Relaxed crystal structures

LuFeAl2 (Cmcm), relaxed in r2SCAN:
{"group": "Cmcm", "cell": {"a": 4.04, "b": 9.999, "c": 6.907}, "sites": [["Fe", "4c", 0, 0.2117, 0.25], ["Lu", "4c", 0, 0.9304, 0.25], ["Al", "8f", 0, 0.3556, 0.5548]]}

LuFeAl2 (Cmcm), relaxed in PBEsol:
{"group": "Cmcm", "cell": {"a": 3.923, "b": 9.688, "c": 6.99}, "sites": [["Fe", "4c", 0, 0.2158, 0.25], ["Lu", "4c", 0, 0.936, 0.25], ["Al", "8f", 0, 0.3471, 0.5556]]}

MnAlSi2 (Cmcm), relaxed in r2SCAN:
{"group": "Cmcm", "cell": {"a": 3.04, "b": 8.823, "c": 7.595}, "sites": [["Mn", "4c", 0, 0.2247, 0.25], ["Al", "4c", 0, 0.9494, 0.25], ["Si", "8f", 0, 0.3623, 0.5339]]}

MnAlGe2 (Cmcm), relaxed in r2SCAN:
{"group": "Cmcm", "cell": {"a": 3.372, "b": 9.146, "c": 7.899}, "sites": [["Mn", "4c", 0, 0.2237, 0.25], ["Al", "4c", 0, 0.9477, 0.25], ["Ge", "8f", 0, 0.3615, 0.5379]]}

ScFeAl2 (Cmcm), relaxed in r2SCAN:
{"group": "Cmcm", "cell": {"a": 4.104, "b": 9.725, "c": 6.596}, "sites": [["Fe", "4c", 0, 0.21, 0.25], ["Sc", "4c", 0, 0.9266, 0.25], ["Al", "8f", 0, 0.3609, 0.5527]]}

LuMnAl2 (Cmcm), relaxed in r2SCAN:
{"group": "Cmcm", "cell": {"a": 4.281, "b": 10.239, "c": 6.684}, "sites": [["Mn", "4c", 0, 0.2083, 0.25], ["Lu", "4c", 0, 0.9259, 0.25], ["Al", "8f", 0, 0.3667, 0.5549]]}

CrAlSi2 (Cmcm), relaxed in r2SCAN:
{"group": "Cmcm", "cell": {"a": 3.195, "b": 8.892, "c": 7.643}, "sites": [["Cr", "4c", 0, 0.2311, 0.25], ["Al", "4c", 0, 0.9552, 0.25], ["Si", "8f", 0, 0.3525, 0.5375]]}
